Relaxed structures: Fe2Pd7

Films of Fe2Pd7 were cut with (001) or (010) faces. Each has the bulk's composition, and bare surfaces. The in-plane lattice was held at the bulk's, and all atoms relaxed.

Fe2Pd7 (Fmmm), spin-polarized, relaxed in r2SCAN:
{"group": "Fmmm", "cell": {"a": 3.956, "b": 11.096, "c": 11.885}, "sites": [["Fe", "8i", 0, 0, 0.3423], ["Pd", "4a", 0, 0, 0], ["Pd", "8h", 0, 0.1656, 0.5], ["Pd", "16m", 0, 0.1563, 0.1715]]}

The (001) surface of Fe2Pd7 (Fmmm), 11.6 Å film, spin-polarized, relaxed in r2SCAN:
18
Lattice="3.9521 0 0 -1.976 5.5539 0 0 0 22.7576" pbc="T T F"
Pd 1.976 1.709 6.368
Pd 0 3.845 6.368
Fe 0 0 6.633
Pd 1.976 0 8.41
Pd 0 1.851 8.401
Pd 1.976 3.703 8.401
Fe 0 0 10.277
Pd 1.976 1.733 10.448
Pd 0 3.821 10.448
Pd 0 1.733 12.31
Pd 1.976 3.821 12.31
Fe 1.976 0 12.481
Pd 0 0 14.348
Pd 1.976 1.851 14.357
Pd 0 3.703 14.357
Fe 1.976 0 16.125
Pd 0 1.709 16.39
Pd 1.976 3.845 16.39

The (001) surface of Fe2Pd7 (Fmmm), 11.6 Å film, spin-polarized, relaxed in PBEsol:
18
Lattice="3.8595 0 0 -1.9297 5.6355 0 0 0 22.7576" pbc="T T F"
Pd 1.93 1.763 6.479
Pd 0 3.872 6.479
Fe 0 0 6.71
Pd 1.93 0 8.469
Pd 0 1.873 8.462
Pd 1.93 3.763 8.462
Fe 0 0 10.358
Pd 1.93 1.785 10.45
Pd 0 3.85 10.45
Pd 0 1.785 12.308
Pd 1.93 3.85 12.308
Fe 1.93 0 12.4
Pd 0 0 14.288
Pd 1.93 1.873 14.295
Pd 0 3.763 14.295
Fe 1.93 0 16.047
Pd 0 1.763 16.278
Pd 1.93 3.872 16.278

The (010) surface of Fe2Pd7 (Fmmm), 11.3 Å film, spin-polarized, relaxed in r2SCAN:
18
Lattice="6.2606 -0.0021 0 -1.2461 3.7505 0 0 0 22.3626" pbc="T T F"
Pd 0 0 6.571
Pd 3.695 1.228 6.72
Pd 1.319 2.521 6.72
Fe 1.762 0.586 8.39
Pd -0.623 1.875 8.403
Fe 3.252 3.163 8.39
Pd 3.702 1.23 10.146
Pd 1.313 2.518 10.146
Pd 0 0 10.25
Pd -0.623 1.875 12.113
Pd 1.936 0.643 12.216
Pd 3.079 3.105 12.216
Pd 0 0 13.959
Fe 3.875 1.288 13.973
Fe 1.139 2.461 13.973
Pd 1.943 0.645 15.642
Pd 3.072 3.103 15.642
Pd -0.623 1.875 15.791

The (010) surface of Fe2Pd7 (Fmmm), 11.3 Å film, spin-polarized, relaxed in PBEsol:
18
Lattice="6.1205 0.0001 0 -1.2169 3.6626 0 0 0 22.3626" pbc="T T F"
Pd 0 0 6.513
Pd 3.632 1.207 6.62
Pd 1.272 2.456 6.62
Fe 1.774 0.59 8.351
Pd -0.608 1.831 8.363
Fe 3.129 3.073 8.351
Pd 0 0 10.23
Pd 3.634 1.207 10.153
Pd 1.269 2.455 10.153
Pd -0.608 1.831 12.133
Pd 1.878 0.624 12.21
Pd 3.026 3.039 12.21
Pd 0 0 14
Fe 3.738 1.242 14.012
Fe 1.166 2.421 14.012
Pd 1.88 0.625 15.743
Pd 3.024 3.038 15.743
Pd -0.608 1.831 15.85
